Relaxed structures from a DFT study of AlMe2Cl adsorbed on bare Ge(111), with adatoms and rest atoms (2×2)

They can include metastable forms and reference structures, such as a clean host or a free molecule. Learned potentials proposed many of the starting structures, and made any amorphous part.

A slab (AlC2ClGe75H18), relaxed in r2SCAN+rVV10 with the first 36 atoms held:
97
Lattice="13.8561 0 0 -6.928 11.9997 0 0 0 31" pbc="T T F"
H 0.021 0.011 5.003
H 6.934 0.01 5
H 3.463 1.998 5.003
H 10.391 2.024 5.003
H 0.006 4.01 5
H 6.949 4.011 5.003
H 3.463 6.024 5.003
H 10.391 5.998 5.003
H 0.021 8.011 5.003
H 6.934 8.01 5
H -3.465 10.024 5.003
H 3.463 9.998 5.003
Ge 0 0 6.544
Ge 6.928 0 6.544
Ge 3.464 2 6.544
Ge 10.392 2 6.544
Ge 0 4 6.544
Ge 6.928 4 6.544
Ge -3.464 6 6.544
Ge 3.464 6 6.544
Ge 0 8 6.544
Ge 6.928 8 6.544
Ge -3.464 10 6.544
Ge 3.464 10 6.544
Ge 4.619 0 7.36
Ge 11.547 0 7.36
Ge 1.155 2 7.36
Ge 8.083 2 7.36
Ge -2.309 4 7.36
Ge 4.619 4 7.36
Ge 1.155 6 7.36
Ge 8.083 6 7.36
Ge -2.309 8 7.36
Ge 4.619 8 7.36
Ge -5.773 10 7.36
Ge 1.155 10 7.36
Ge 4.699 0.004 9.794
Ge 11.548 0 9.835
Ge 8.043 1.935 9.795
Ge 1.124 2.064 9.794
Ge -2.235 4.006 9.795
Ge 4.628 4.005 9.835
Ge 1.12 5.942 9.794
Ge 8.046 6.076 9.795
Ge -2.308 8.009 9.84
Ge 4.702 8.008 9.795
Ge 8.048 9.935 9.794
Ge 1.117 10.075 9.795
Ge 9.231 4.003 10.24
Ge 2.314 8.009 10.24
Ge -4.613 11.995 10.252
Ge 9.257 0.005 10.73
Ge 5.765 2.016 10.733
Ge 12.694 1.988 10.709
Ge 2.332 4.005 10.71
Ge -1.162 6.02 10.722
Ge 5.767 5.991 10.729
Ge -4.599 8.005 10.737
Ge -1.162 9.991 10.736
Ge 5.771 10.019 10.735
Ge 9.241 4.023 12.621
Ge 2.325 8.029 12.621
Ge -4.595 11.997 12.627
Ge 9.072 0.012 13.231
Ge 5.861 1.863 13.236
Ge -1.103 2.086 13.202
Ge 2.225 4.012 13.202
Ge -1.095 5.923 13.224
Ge 5.865 6.155 13.231
Ge 9.081 8.021 13.242
Ge 5.872 9.869 13.238
Ge -1.075 10.152 13.242
Ge 0.128 0.001 13.783
Ge 3.42 1.906 13.786
Ge 10.324 2.103 13.776
Ge 7.03 4.007 13.766
Ge 10.328 5.92 13.795
Ge 3.425 6.12 13.777
Ge 0.126 8.025 13.789
Ge 3.427 9.932 13.773
Ge -3.514 10.105 13.804
Ge 0.013 3.993 14.247
Ge 6.933 0.006 14.489
Ge 6.934 8.006 14.49
Ge 9.237 3.998 15.218
Ge 2.324 8.008 15.219
Ge 2.26 0.107 15.258
Al 0.056 3.912 16.845
H 11.553 2.856 16.974
H 2.116 5.468 16.989
H -2.395 4.62 17.137
H 0.615 6.403 17.125
Cl 1.164 2.044 17.26
C -1.815 3.732 17.41
C 1.108 5.469 17.413
H -1.876 3.627 18.498
H 1.215 5.481 18.503

A slab (AlC2ClGe75H18), relaxed in r2SCAN+rVV10 with the first 36 atoms held:
97
Lattice="13.8561 0 0 -6.928 11.9997 0 0 0 31" pbc="T T F"
H 0.021 0.011 5.003
H 6.934 0.01 5
H 3.463 1.998 5.003
H 10.391 2.024 5.003
H 0.006 4.01 5
H 6.949 4.011 5.003
H 3.463 6.024 5.003
H 10.391 5.998 5.003
H 0.021 8.011 5.003
H 6.934 8.01 5
H -3.465 10.024 5.003
H 3.463 9.998 5.003
Ge 0 0 6.544
Ge 6.928 0 6.544
Ge 3.464 2 6.544
Ge 10.392 2 6.544
Ge 0 4 6.544
Ge 6.928 4 6.544
Ge -3.464 6 6.544
Ge 3.464 6 6.544
Ge 0 8 6.544
Ge 6.928 8 6.544
Ge -3.464 10 6.544
Ge 3.464 10 6.544
Ge 4.619 0 7.36
Ge 11.547 0 7.36
Ge 1.155 2 7.36
Ge 8.083 2 7.36
Ge -2.309 4 7.36
Ge 4.619 4 7.36
Ge 1.155 6 7.36
Ge 8.083 6 7.36
Ge -2.309 8 7.36
Ge 4.619 8 7.36
Ge -5.773 10 7.36
Ge 1.155 10 7.36
Ge 4.647 0.016 9.814
Ge 8.011 1.93 9.814
Ge 1.161 2.005 9.795
Ge -2.239 4.021 9.775
Ge 4.653 4.003 9.824
Ge 1.117 5.95 9.778
Ge 8.036 6.05 9.778
Ge -2.276 7.994 9.838
Ge 4.71 8.036 9.814
Ge 8.07 10 9.802
Ge 1.11 10.074 9.802
Ge 4.601 11.989 9.815
Ge 9.233 3.987 10.23
Ge 2.315 8.008 10.241
Ge -4.597 11.985 10.549
Ge 12.681 1.992 10.578
Ge 2.342 4.016 10.59
Ge -4.601 7.993 10.593
Ge 9.247 0.006 10.74
Ge 5.766 6.006 10.736
Ge -1.171 10.006 10.731
Ge 5.733 2.011 10.8
Ge -1.142 5.992 10.767
Ge 5.791 10.055 10.761
Ge 9.209 3.97 12.617
Ge 2.337 8.043 12.631
Ge 2.28 0.065 12.959
Ge -1.148 2.036 13.005
Ge 2.303 4.005 13.023
Ge 9.175 7.901 13.033
Ge -1.041 10.101 13.246
Ge 9.039 0.001 13.255
Ge 5.737 1.895 13.347
Ge -1.047 5.846 13.318
Ge 5.851 6.103 13.26
Ge 5.85 10.063 13.288
Ge -3.499 9.963 13.636
Ge 10.332 2.078 13.724
Ge 3.408 6.111 13.749
Ge 7.045 3.98 13.817
Ge 10.352 5.844 13.792
Ge 0.148 7.984 13.825
Ge 3.407 9.928 13.807
Ge 0.078 0.193 14.052
Ge 3.288 2.02 14.084
Ge 0.133 3.788 14.113
Ge 7.008 8.075 14.159
Ge 6.889 0.004 14.512
Ge 9.266 3.981 15.224
Ge 2.33 7.986 15.237
Ge 1.178 1.941 15.85
Cl -4.035 9.897 15.963
Al 7.86 8.585 16.51
H 6.477 10.757 16.766
H 9.509 6.645 16.926
C 8.628 7.043 17.436
C 6.708 9.893 17.394
H 7.901 6.229 17.521
H 5.756 9.431 17.676
H 7.169 10.27 18.312
H 8.932 7.316 18.451

A slab (AlC2ClGe75H18), relaxed in r2SCAN+rVV10 with the first 36 atoms held:
97
Lattice="13.8561 0 0 -6.928 11.9997 0 0 0 31" pbc="T T F"
H 0.021 0.011 5.003
H 6.934 0.01 5
H 3.463 1.998 5.003
H 10.391 2.024 5.003
H 0.006 4.01 5
H 6.949 4.011 5.003
H 3.463 6.024 5.003
H 10.391 5.998 5.003
H 0.021 8.011 5.003
H 6.934 8.01 5
H -3.465 10.024 5.003
H 3.463 9.998 5.003
Ge 0 0 6.544
Ge 6.928 0 6.544
Ge 3.464 2 6.544
Ge 10.392 2 6.544
Ge 0 4 6.544
Ge 6.928 4 6.544
Ge -3.464 6 6.544
Ge 3.464 6 6.544
Ge 0 8 6.544
Ge 6.928 8 6.544
Ge -3.464 10 6.544
Ge 3.464 10 6.544
Ge 4.619 0 7.36
Ge 11.547 0 7.36
Ge 1.155 2 7.36
Ge 8.083 2 7.36
Ge -2.309 4 7.36
Ge 4.619 4 7.36
Ge 1.155 6 7.36
Ge 8.083 6 7.36
Ge -2.309 8 7.36
Ge 4.619 8 7.36
Ge -5.773 10 7.36
Ge 1.155 10 7.36
Ge 4.7 0.006 9.796
Ge 8.045 1.935 9.796
Ge 1.123 2.07 9.794
Ge -2.233 4.007 9.794
Ge 4.628 4.006 9.835
Ge 1.121 5.94 9.793
Ge 8.045 6.077 9.797
Ge -2.31 8.014 9.835
Ge 4.702 8.007 9.797
Ge 8.046 9.936 9.796
Ge 1.117 10.074 9.797
Ge 4.619 11.998 9.834
Ge 2.312 0 10.247
Ge 9.235 4.004 10.241
Ge 2.313 8.006 10.244
Ge 9.257 0.004 10.733
Ge 5.767 2.019 10.733
Ge 12.693 1.984 10.705
Ge 2.334 4.005 10.714
Ge -1.164 6.026 10.709
Ge 5.766 5.991 10.735
Ge -4.6 8.005 10.736
Ge -1.16 9.992 10.735
Ge 5.769 10.02 10.738
Ge 2.334 -0.001 12.626
Ge 9.245 4.021 12.624
Ge 2.332 8.024 12.627
Ge 9.073 0.009 13.236
Ge 5.872 1.866 13.236
Ge -1.098 2.09 13.194
Ge 2.221 4.01 13.206
Ge -1.095 5.931 13.202
Ge 5.865 6.155 13.241
Ge 9.075 8.023 13.24
Ge 5.869 9.868 13.244
Ge -1.073 10.157 13.239
Ge 0.13 0.001 13.785
Ge 3.433 1.912 13.78
Ge 10.332 2.098 13.778
Ge 7.037 4.01 13.773
Ge 10.334 5.928 13.786
Ge 3.424 6.109 13.793
Ge 0.122 8.027 13.781
Ge 3.425 9.927 13.782
Ge -3.511 10.101 13.803
Ge 0.002 4.007 14.231
Ge 6.932 0.007 14.493
Ge 6.934 8.008 14.496
Ge 2.326 0.058 15.232
Ge 9.244 4.004 15.214
Ge 2.311 8.007 15.22
H 12.91 1.464 16.672
Al 0.087 3.838 16.826
Cl 2.182 3.233 17.014
H 11.665 2.641 17.086
H -1.172 6.084 17.067
H 0.568 6.347 17.177
C -1.144 2.369 17.255
C -0.24 5.666 17.461
H -1.052 2.092 18.31
H -0.312 5.694 18.553

A slab (AlC2ClGe75H18), relaxed in r2SCAN+rVV10 with the first 36 atoms held:
97
Lattice="13.8561 0 0 -6.928 11.9997 0 0 0 31" pbc="T T F"
H 0.021 0.011 5.003
H 6.934 0.01 5
H 3.463 1.998 5.003
H 10.391 2.024 5.003
H 0.006 4.01 5
H 6.949 4.011 5.003
H 3.463 6.024 5.003
H 10.391 5.998 5.003
H 0.021 8.011 5.003
H 6.934 8.01 5
H -3.465 10.024 5.003
H 3.463 9.998 5.003
Ge 0 0 6.544
Ge 6.928 0 6.544
Ge 3.464 2 6.544
Ge 10.392 2 6.544
Ge 0 4 6.544
Ge 6.928 4 6.544
Ge -3.464 6 6.544
Ge 3.464 6 6.544
Ge 0 8 6.544
Ge 6.928 8 6.544
Ge -3.464 10 6.544
Ge 3.464 10 6.544
Ge 4.619 0 7.36
Ge 11.547 0 7.36
Ge 1.155 2 7.36
Ge 8.083 2 7.36
Ge -2.309 4 7.36
Ge 4.619 4 7.36
Ge 1.155 6 7.36
Ge 8.083 6 7.36
Ge -2.309 8 7.36
Ge 4.619 8 7.36
Ge -5.773 10 7.36
Ge 1.155 10 7.36
Ge 4.7 0.008 9.796
Ge 11.552 0.006 9.835
Ge 8.044 1.935 9.794
Ge 1.121 2.075 9.797
Ge -2.23 4.008 9.794
Ge 4.623 4.007 9.84
Ge 1.118 5.933 9.795
Ge 8.044 6.072 9.795
Ge -2.306 8.008 9.835
Ge 4.7 8.002 9.795
Ge 8.046 9.935 9.796
Ge 1.122 10.072 9.794
Ge 2.309 0 10.245
Ge 9.236 4.001 10.239
Ge 2.312 7.999 10.24
Ge 9.261 0.004 10.724
Ge 5.766 2.019 10.734
Ge 12.696 1.992 10.725
Ge 2.331 4.004 10.736
Ge -1.162 6.022 10.723
Ge 5.769 5.991 10.738
Ge -4.598 8.002 10.726
Ge -1.158 9.991 10.726
Ge 5.766 10.018 10.726
Ge 2.335 0.045 12.635
Ge 9.249 4.026 12.62
Ge 2.328 8.019 12.621
Ge 9.091 0.019 13.22
Ge 5.876 1.875 13.236
Ge -1.073 2.174 13.228
Ge 2.15 4.026 13.239
Ge -1.065 5.883 13.219
Ge 5.863 6.154 13.242
Ge 9.078 8.008 13.227
Ge 5.861 9.866 13.227
Ge -1.044 10.158 13.229
Ge 0.094 0.021 13.737
Ge -3.492 10.091 13.737
Ge 3.433 1.944 13.797
Ge 10.344 2.109 13.769
Ge 7.036 4.014 13.781
Ge 10.351 5.924 13.773
Ge 3.425 6.099 13.785
Ge 0.119 8.012 13.768
Ge 3.419 9.925 13.772
Ge 6.956 0.014 14.474
Ge -0.004 4.031 14.473
Ge 6.937 8.014 14.487
Ge 9.233 4.011 15.205
Ge 2.321 8.003 15.206
Ge -4.661 11.923 15.205
Cl 4.599 3.837 16.421
Al 3.502 2.043 16.949
H 5.462 0.353 16.969
H 1.136 3.074 16.977
C 4.64 0.617 17.639
C 1.714 2.415 17.629
H 1.116 1.519 17.816
H -2.833 11.7 17.88
H 5.093 0.977 18.571
H 1.825 2.934 18.59

The free adsorbate (AlC2ClH6), relaxed in r2SCAN+rVV10:
10
AlC2ClH6
Al 0.296 -0.498 -0.073
C 1.343 1.13 0.015
H 2.171 1.113 -0.697
H 1.794 1.238 1.006
H 0.75 2.028 -0.17
C -1.633 -0.642 0.016
H -2.138 0.316 -0.123
H -1.941 -1.034 0.99
H -2.016 -1.342 -0.73
Cl 1.373 -2.307 -0.234
